Relaxed structures: Ta(110) on N-ended Ta2N(11−21) (ε-Fe2N structure)

The metal film is strained to fit the substrate, and the learned potential PET-MAD placed it. DFT then relaxed the substrate's upper half and the film's two nearest planes, with the rest of the film rigid.

The substrate's slab alone (24 N and 48 Ta atoms), relaxed in r2SCAN+rVV10:
72
Lattice="7.2167 0 0 2.8489 14.1494 0 0 0 27.7686" pbc="T T F"
N 1.862 1.575 5.519
N 7.181 3.943 5.5
N 3.287 8.649 5.519
N 8.605 11.017 5.5
Ta 6.937 1.785 5.663
Ta 5.106 4.09 5.675
Ta 3.019 6.564 5.656
Ta 8.361 8.86 5.663
Ta 6.53 11.165 5.675
Ta 4.444 13.639 5.656
Ta 3.993 1.327 5.938
Ta 2.045 3.654 5.948
Ta 7.42 6.055 5.875
Ta 5.418 8.402 5.938
Ta 3.469 10.729 5.948
Ta 8.844 13.13 5.875
N 3.555 4.91 6.831
N 4.979 11.984 6.831
Ta 1.729 1.429 7.822
Ta 5.095 6.152 7.803
Ta 3.154 8.504 7.822
Ta 6.52 13.227 7.803
Ta 7.042 3.779 7.851
Ta 8.466 10.854 7.851
N 7.208 5.921 7.96
N 8.632 12.995 7.96
Ta 5.968 0.986 8.215
Ta 4.059 3.332 8.212
Ta 2.098 5.686 8.199
Ta 7.393 8.061 8.215
Ta 5.484 10.407 8.212
Ta 3.522 12.761 8.199
N 7.47 2.177 9.187
N 3.608 6.893 9.187
N 8.894 9.252 9.187
N 5.033 13.968 9.187
Ta 3.658 1.079 10.135
Ta 7.064 5.78 10.135
Ta 5.082 8.154 10.135
Ta 8.488 12.854 10.135
Ta 1.72 3.397 10.176
Ta 3.144 10.472 10.176
N 3.84 3.192 10.396
N 5.264 10.266 10.396
Ta 0.678 0.546 10.533
Ta 4.054 5.289 10.523
Ta 2.103 7.62 10.533
Ta 5.478 12.364 10.523
Ta 5.979 2.891 10.59
Ta 7.403 9.966 10.59
N 5.6 6.584 11.441
N 7.024 13.659 11.441
Ta 5.637 0.681 12.46
Ta 3.674 2.985 12.519
Ta 7.061 7.755 12.46
Ta 5.098 10.06 12.519
Ta 1.761 5.394 12.585
Ta 3.185 12.469 12.585
Ta 0.781 2.565 12.671
Ta 6.019 4.878 12.656
Ta 2.206 9.64 12.671
Ta 7.444 11.953 12.656
Ta 2.652 0.197 12.768
N 0.534 0.436 12.829
Ta 4.076 7.272 12.768
N 1.958 7.511 12.829
N 3.858 5.105 12.854
N 5.283 12.18 12.854
N 4.121 1.351 13.6
N 7.648 4.281 13.601
N 5.545 8.425 13.6
N 9.072 11.356 13.601

The strained film alone (52 Ta atoms), relaxed in r2SCAN+rVV10:
52
Lattice="7.2167 0 0 2.8489 14.1494 0 0 0 27.7686" pbc="T T F"
Ta 2.672 0.779 15.863
Ta 7.332 1.868 15.863
Ta 4.776 2.956 15.863
Ta 2.22 4.044 15.863
Ta 6.88 5.133 15.863
Ta 4.323 6.221 15.863
Ta 1.767 7.309 15.863
Ta 6.427 8.398 15.863
Ta 3.87 9.486 15.863
Ta 8.53 10.575 15.863
Ta 5.974 11.663 15.863
Ta 3.417 12.752 15.863
Ta 8.078 13.84 15.863
Ta 0.343 0.234 18.076
Ta 5.003 1.323 18.076
Ta 2.447 2.411 18.076
Ta 7.107 3.499 18.076
Ta 4.55 4.588 18.076
Ta 1.994 5.676 18.076
Ta 6.654 6.764 18.076
Ta 4.098 7.853 18.076
Ta 8.758 8.941 18.076
Ta 6.201 10.03 18.076
Ta 3.645 11.118 18.076
Ta 8.305 12.207 18.076
Ta 5.748 13.295 18.076
Ta 2.673 0.778 20.383
Ta 7.333 1.866 20.383
Ta 4.777 2.955 20.383
Ta 2.22 4.043 20.383
Ta 6.88 5.132 20.383
Ta 4.324 6.22 20.383
Ta 1.767 7.309 20.383
Ta 6.427 8.397 20.383
Ta 3.871 9.485 20.383
Ta 8.531 10.574 20.383
Ta 5.975 11.662 20.383
Ta 3.418 12.751 20.383
Ta 8.078 13.839 20.383
Ta 0.343 0.234 22.714
Ta 5.003 1.322 22.714
Ta 2.446 2.411 22.714
Ta 7.107 3.499 22.714
Ta 4.55 4.588 22.714
Ta 1.994 5.676 22.714
Ta 6.654 6.764 22.714
Ta 4.097 7.853 22.714
Ta 8.757 8.941 22.714
Ta 6.201 10.03 22.714
Ta 3.644 11.118 22.714
Ta 8.305 12.206 22.714
Ta 5.748 13.295 22.714
